Relaxed structures from a DFT study of the etch step *MoO2F + *F → MoO2F2(g) (the Mo is an adatom, and takes F from the terrace) on Mo(110) with 0.9 F per nm² on its terrace

They can include metastable forms and reference structures, such as a clean host or a free molecule. Learned potentials proposed many of the starting structures, and made any amorphous part.

A slab (2 F, 65 Mo and 2 O atoms), relaxed in r2SCAN+rVV10 with the first 32 atoms held:
69
Lattice="10.8912 0 0 -3.6304 10.2683 0 0 0 22.5" pbc="T T F"
Mo 0.908 1.284 6
Mo 3.63 1.284 6
Mo 6.353 1.284 6
Mo 9.076 1.284 6
Mo 0 3.851 6
Mo 2.723 3.851 6
Mo 5.446 3.851 6
Mo 8.168 3.851 6
Mo -0.908 6.418 6
Mo 1.815 6.418 6
Mo 4.538 6.418 6
Mo 7.261 6.418 6
Mo -1.815 8.985 6
Mo 0.908 8.985 6
Mo 3.63 8.985 6
Mo 6.353 8.985 6
Mo 0 0 8.223
Mo 2.723 0 8.223
Mo 5.446 0 8.223
Mo 8.168 0 8.223
Mo -0.908 2.567 8.223
Mo 1.815 2.567 8.223
Mo 4.538 2.567 8.223
Mo 7.261 2.567 8.223
Mo -1.815 5.134 8.223
Mo 0.908 5.134 8.223
Mo 3.63 5.134 8.223
Mo 6.353 5.134 8.223
Mo -2.723 7.701 8.223
Mo 0 7.701 8.223
Mo 2.723 7.701 8.223
Mo 5.446 7.701 8.223
Mo 3.63 1.275 10.437
Mo -0.033 3.826 10.422
Mo 2.739 3.837 10.434
Mo 8.16 3.858 10.448
Mo 1.813 6.418 10.442
Mo 0.901 9.001 10.432
Mo 3.66 9.005 10.429
Mo 6.369 8.981 10.441
Mo 0.918 1.275 10.451
Mo 6.346 1.295 10.457
Mo 9.078 1.281 10.459
Mo 5.432 3.856 10.483
Mo -0.908 6.41 10.475
Mo 4.538 6.421 10.498
Mo 7.263 6.412 10.483
Mo -1.808 8.977 10.463
Mo -0.899 2.547 12.548
Mo 0.942 5 12.549
Mo 4.534 10.263 12.548
Mo 5.421 0.05 12.586
Mo 7.344 2.548 12.591
Mo 1.839 2.553 12.575
Mo 4.556 2.588 12.622
Mo 6.52 5.064 12.639
Mo 8.049 7.75 12.591
Mo 2.685 7.807 12.566
Mo -0.901 10.239 12.588
Mo 7.26 10.238 12.598
Mo -1.795 5.199 12.712
Mo -0.022 7.712 12.685
Mo 5.409 7.674 12.713
Mo 3.574 5.188 12.755
O -0.21 6.033 13.967
O 3.947 6.886 13.966
F 4.952 4.261 14.096
Mo 1.821 6.409 14.419
F 2.04 6.302 16.288

A slab (2 F, 65 Mo and 2 O atoms), relaxed in r2SCAN+rVV10 with the first 32 atoms held:
69
Lattice="10.8912 0 0 -3.6304 10.2683 0 0 0 22.5" pbc="T T F"
Mo 0.908 1.284 6
Mo 3.63 1.284 6
Mo 6.353 1.284 6
Mo 9.076 1.284 6
Mo 0 3.851 6
Mo 2.723 3.851 6
Mo 5.446 3.851 6
Mo 8.168 3.851 6
Mo -0.908 6.418 6
Mo 1.815 6.418 6
Mo 4.538 6.418 6
Mo 7.261 6.418 6
Mo -1.815 8.985 6
Mo 0.908 8.985 6
Mo 3.63 8.985 6
Mo 6.353 8.985 6
Mo 0 0 8.223
Mo 2.723 0 8.223
Mo 5.446 0 8.223
Mo 8.168 0 8.223
Mo -0.908 2.567 8.223
Mo 1.815 2.567 8.223
Mo 4.538 2.567 8.223
Mo 7.261 2.567 8.223
Mo -1.815 5.134 8.223
Mo 0.908 5.134 8.223
Mo 3.63 5.134 8.223
Mo 6.353 5.134 8.223
Mo -2.723 7.701 8.223
Mo 0 7.701 8.223
Mo 2.723 7.701 8.223
Mo 5.446 7.701 8.223
Mo 0.91 1.252 10.423
Mo 6.362 1.277 10.45
Mo 9.08 1.284 10.444
Mo 4.568 6.425 10.423
Mo 3.631 8.981 10.444
Mo 3.631 1.276 10.469
Mo 2.73 3.845 10.454
Mo -0.019 3.866 10.456
Mo 5.453 3.852 10.469
Mo 8.161 3.863 10.455
Mo -0.912 6.421 10.479
Mo 1.794 6.43 10.456
Mo 7.273 6.408 10.459
Mo -1.802 8.977 10.459
Mo 0.894 8.988 10.455
Mo 6.36 8.98 10.456
Mo 0.013 0.004 12.548
Mo 5.446 7.687 12.548
Mo 7.329 2.509 12.564
Mo -0.897 2.56 12.587
Mo 1.722 2.606 12.583
Mo 9 5.146 12.636
Mo 3.562 5.209 12.583
Mo 2.732 7.693 12.587
Mo 8.108 7.744 12.598
Mo -0.037 7.769 12.636
Mo 1.893 10.222 12.564
Mo 4.556 10.255 12.607
Mo 2.798 0.046 12.694
Mo 4.673 2.471 12.701
Mo 6.335 5.048 12.694
Mo 0.956 5.099 12.684
O 3.103 1.849 13.97
O 4.736 4.158 13.97
F -0.368 6.036 14.083
Mo 2.701 3.865 14.523
F 1.753 4.547 15.976

A slab (2 F, 65 Mo and 2 O atoms), relaxed in r2SCAN+rVV10 with the first 32 atoms held:
69
Lattice="10.8912 0 0 -3.6304 10.2683 0 0 0 22.5" pbc="T T F"
Mo 0.908 1.284 6
Mo 3.63 1.284 6
Mo 6.353 1.284 6
Mo 9.076 1.284 6
Mo 0 3.851 6
Mo 2.723 3.851 6
Mo 5.446 3.851 6
Mo 8.168 3.851 6
Mo -0.908 6.418 6
Mo 1.815 6.418 6
Mo 4.538 6.418 6
Mo 7.261 6.418 6
Mo -1.815 8.985 6
Mo 0.908 8.985 6
Mo 3.63 8.985 6
Mo 6.353 8.985 6
Mo 0 0 8.223
Mo 2.723 0 8.223
Mo 5.446 0 8.223
Mo 8.168 0 8.223
Mo -0.908 2.567 8.223
Mo 1.815 2.567 8.223
Mo 4.538 2.567 8.223
Mo 7.261 2.567 8.223
Mo -1.815 5.134 8.223
Mo 0.908 5.134 8.223
Mo 3.63 5.134 8.223
Mo 6.353 5.134 8.223
Mo -2.723 7.701 8.223
Mo 0 7.701 8.223
Mo 2.723 7.701 8.223
Mo 5.446 7.701 8.223
Mo 0.896 1.245 10.422
Mo 2.724 3.849 10.441
Mo 5.463 3.849 10.431
Mo 8.16 3.847 10.438
Mo -0.018 3.861 10.434
Mo 4.548 6.454 10.428
Mo -1.805 8.979 10.448
Mo 3.622 8.999 10.441
Mo 3.623 1.28 10.475
Mo 6.343 1.288 10.464
Mo 9.065 1.29 10.451
Mo -0.898 6.407 10.482
Mo 1.818 6.419 10.498
Mo 7.274 6.415 10.457
Mo 0.901 8.985 10.483
Mo 6.35 8.986 10.459
Mo 10.87 0.003 12.548
Mo 5.443 7.697 12.548
Mo 1.679 2.555 12.551
Mo 7.231 2.563 12.587
Mo 9.963 2.585 12.575
Mo 3.745 5.136 12.564
Mo 6.408 5.127 12.587
Mo -1.801 5.159 12.622
Mo -0.121 7.834 12.64
Mo 8.123 7.772 12.591
Mo 1.9 10.172 12.591
Mo 4.51 10.257 12.599
Mo 2.776 0.04 12.713
Mo 4.553 2.551 12.687
Mo 2.709 7.658 12.712
Mo 0.977 5.1 12.753
O 3.034 1.803 13.966
O 2.455 6.012 13.966
F -0.355 6.09 14.097
Mo 2.72 3.852 14.416
F 2.586 3.999 16.291

A molecule (2 F, 1 Mo and 2 O atoms), relaxed in r2SCAN+rVV10:
5
pbc="F F F"
Mo 0.014 0.006 0
O 1.465 -0.739 -0.384
O 0.382 1.586 0.42
F -0.764 -0.851 1.434
F -1.097 -0.003 -1.471

A slab (2 F, 65 Mo and 2 O atoms), relaxed in r2SCAN+rVV10 with the first 32 atoms held:
69
Lattice="10.8912 0 0 -3.6304 10.2683 0 0 0 22.5" pbc="T T F"
Mo 0.908 1.284 6
Mo 3.63 1.284 6
Mo 6.353 1.284 6
Mo 9.076 1.284 6
Mo 0 3.851 6
Mo 2.723 3.851 6
Mo 5.446 3.851 6
Mo 8.168 3.851 6
Mo -0.908 6.418 6
Mo 1.815 6.418 6
Mo 4.538 6.418 6
Mo 7.261 6.418 6
Mo -1.815 8.985 6
Mo 0.908 8.985 6
Mo 3.63 8.985 6
Mo 6.353 8.985 6
Mo 0 0 8.223
Mo 2.723 0 8.223
Mo 5.446 0 8.223
Mo 8.168 0 8.223
Mo -0.908 2.567 8.223
Mo 1.815 2.567 8.223
Mo 4.538 2.567 8.223
Mo 7.261 2.567 8.223
Mo -1.815 5.134 8.223
Mo 0.908 5.134 8.223
Mo 3.63 5.134 8.223
Mo 6.353 5.134 8.223
Mo -2.723 7.701 8.223
Mo 0 7.701 8.223
Mo 2.723 7.701 8.223
Mo 5.446 7.701 8.223
Mo 3.602 1.267 10.433
Mo 9.08 1.289 10.445
Mo 2.711 3.81 10.445
Mo 1.806 6.42 10.429
Mo 4.58 6.45 10.41
Mo 0.912 8.98 10.434
Mo 3.63 8.993 10.442
Mo 0.888 1.286 10.463
Mo 6.353 1.293 10.454
Mo 0.008 3.841 10.469
Mo 5.44 3.863 10.481
Mo 8.143 3.863 10.492
Mo -0.91 6.409 10.451
Mo 7.27 6.419 10.463
Mo -1.822 8.976 10.469
Mo 6.357 9.002 10.471
Mo 3.587 5.26 12.533
Mo 5.445 7.718 12.549
Mo -0.91 10.239 12.544
Mo 0.004 0.042 12.586
Mo 8.16 0.042 12.587
Mo 4.521 2.422 12.638
Mo 7.304 2.531 12.636
Mo -0.887 2.58 12.597
Mo -1.809 5.144 12.597
Mo 0.871 5.161 12.595
Mo 0.013 7.689 12.579
Mo 8.159 7.682 12.581
Mo 2.694 7.752 12.599
Mo 1.827 10.222 12.569
Mo 1.873 2.622 12.743
Mo 6.374 5.173 12.793
O 5.92 3.354 13.922
O 3.229 2.626 14.321
Mo 4.215 4.317 14.588
F 5.803 5.633 14.881
F 3.131 5.092 15.902

A slab (2 F, 65 Mo and 2 O atoms), relaxed in r2SCAN+rVV10 with the first 32 atoms held:
69
Lattice="10.8912 0 0 -3.6304 10.2683 0 0 0 22.5" pbc="T T F"
Mo 0.908 1.284 6
Mo 3.63 1.284 6
Mo 6.353 1.284 6
Mo 9.076 1.284 6
Mo 0 3.851 6
Mo 2.723 3.851 6
Mo 5.446 3.851 6
Mo 8.168 3.851 6
Mo -0.908 6.418 6
Mo 1.815 6.418 6
Mo 4.538 6.418 6
Mo 7.261 6.418 6
Mo -1.815 8.985 6
Mo 0.908 8.985 6
Mo 3.63 8.985 6
Mo 6.353 8.985 6
Mo 0 0 8.223
Mo 2.723 0 8.223
Mo 5.446 0 8.223
Mo 8.168 0 8.223
Mo -0.908 2.567 8.223
Mo 1.815 2.567 8.223
Mo 4.538 2.567 8.223
Mo 7.261 2.567 8.223
Mo -1.815 5.134 8.223
Mo 0.908 5.134 8.223
Mo 3.63 5.134 8.223
Mo 6.353 5.134 8.223
Mo -2.723 7.701 8.223
Mo 0 7.701 8.223
Mo 2.723 7.701 8.223
Mo 5.446 7.701 8.223
Mo 9.063 1.29 10.448
Mo 2.712 3.836 10.433
Mo -1.803 8.975 10.448
Mo 6.369 9.005 10.43
Mo 0.907 1.283 10.463
Mo 3.627 1.281 10.455
Mo 6.356 1.288 10.463
Mo -0.001 3.845 10.454
Mo 5.441 3.847 10.456
Mo 8.171 3.846 10.458
Mo -0.906 6.42 10.463
Mo 1.811 6.41 10.455
Mo 4.54 6.422 10.451
Mo 7.279 6.409 10.466
Mo 0.904 8.984 10.459
Mo 3.616 9.001 10.465
Mo 0.005 0.007 12.54
Mo 5.469 7.737 12.503
Mo 5.357 0.055 12.576
Mo 9.961 2.538 12.598
Mo 1.845 2.609 12.567
Mo 4.545 2.586 12.602
Mo 7.26 2.554 12.588
Mo -1.732 5.067 12.577
Mo 0.922 5.149 12.604
Mo -0.01 7.695 12.587
Mo -0.928 10.238 12.598
Mo 6.41 5.095 12.681
Mo 3.676 5.202 12.663
Mo 8.132 7.644 12.684
Mo 2.671 7.742 12.683
Mo 4.495 10.214 12.684
O 6.606 6.764 13.963
O 4.172 8.48 13.966
Mo 4.615 6.522 14.631
F 5.324 5.191 15.759
F 3.132 6.747 15.767
